Relaxed point defects in MnLi2N2 (Ibam)

Each is one defect in a periodic cell, named by the atoms that it adds and removes. Nearby atoms may have rearranged, and its site needn't be the most stable one. Unless it was free, the lattice is the bulk crystal's, which may come from another functional.

One interstitial Li atom (Li25Mn12N24, net moment 1 μB), relaxed in r2SCAN with the lattice free:
61
Lattice="2.4611 4.3291 -7.3296 -2.3712 -4.3206 -7.2927 -7.194 4.323 -7.2662" pbc="T T T"
N -6.305 3.271 -19.473
Li -4.749 2.686 -18.223
N -6.177 5.269 -17.04
Li -2.024 2.151 -15.866
Li -7.216 1.679 -15.822
Li -4.647 2.661 -15.79
Mn -7.036 4.207 -15.824
Li -4.721 6.079 -15.835
N -3.7 1.024 -14.625
N -3.255 5.466 -14.584
N -8.602 0.895 -14.53
N -6.194 3.259 -14.549
Mn -4.635 0.031 -13.356
Mn 0.02 -0.025 -13.431
Li -7.062 1.629 -13.374
Li -2.293 1.804 -13.382
Mn -7.181 4.277 -13.391
Mn -2.332 4.426 -13.366
Li -4.769 5.981 -13.374
Li -4.667 2.638 -13.34
N -0.806 1.047 -12.218
N -3.133 3.297 -12.181
N -6.341 5.331 -12.156
N -1.5 5.513 -12.179
N -3.808 -1.028 -12.12
N -5.52 1.071 -12.139
Mn 0.051 0 -10.991
Li 0.055 2.699 -11.029
Li -4.743 6.007 -10.955
Mn -4.662 0.043 -10.911
Li -7.115 1.648 -10.937
Li -2.29 1.752 -10.939
Li -4.676 2.687 -10.921
Mn -2.285 4.378 -10.912
Li -2.38 -1.789 -10.83
N -0.834 -1.034 -9.777
N -5.633 -0.906 -9.706
N -3.748 1.057 -9.67
N -6.272 3.322 -9.736
N -3.223 5.474 -9.683
N -1.388 3.316 -9.602
Li 0.02 2.232 -8.556
Li -2.323 -0.4 -8.529
Mn -4.815 0.183 -8.48
Li -2.388 1.977 -8.478
Mn -7.157 4.347 -8.506
Li 0.023 4.34 -8.537
Mn -2.397 4.427 -8.498
Li -4.805 2.814 -8.431
N -0.928 0.858 -7.418
N 1.46 3.332 -7.429
N -3.846 -0.829 -7.272
N -3.259 3.4 -7.242
Li -2.312 -1.74 -6.227
Li -2.408 1.667 -6.071
Li -4.795 2.708 -6.022
Li 0.063 2.673 -6.029
N -0.844 -1.099 -4.914
Mn -0.028 -0.034 -3.68
Li -2.458 1.749 -3.651
N -1.008 0.916 -2.446
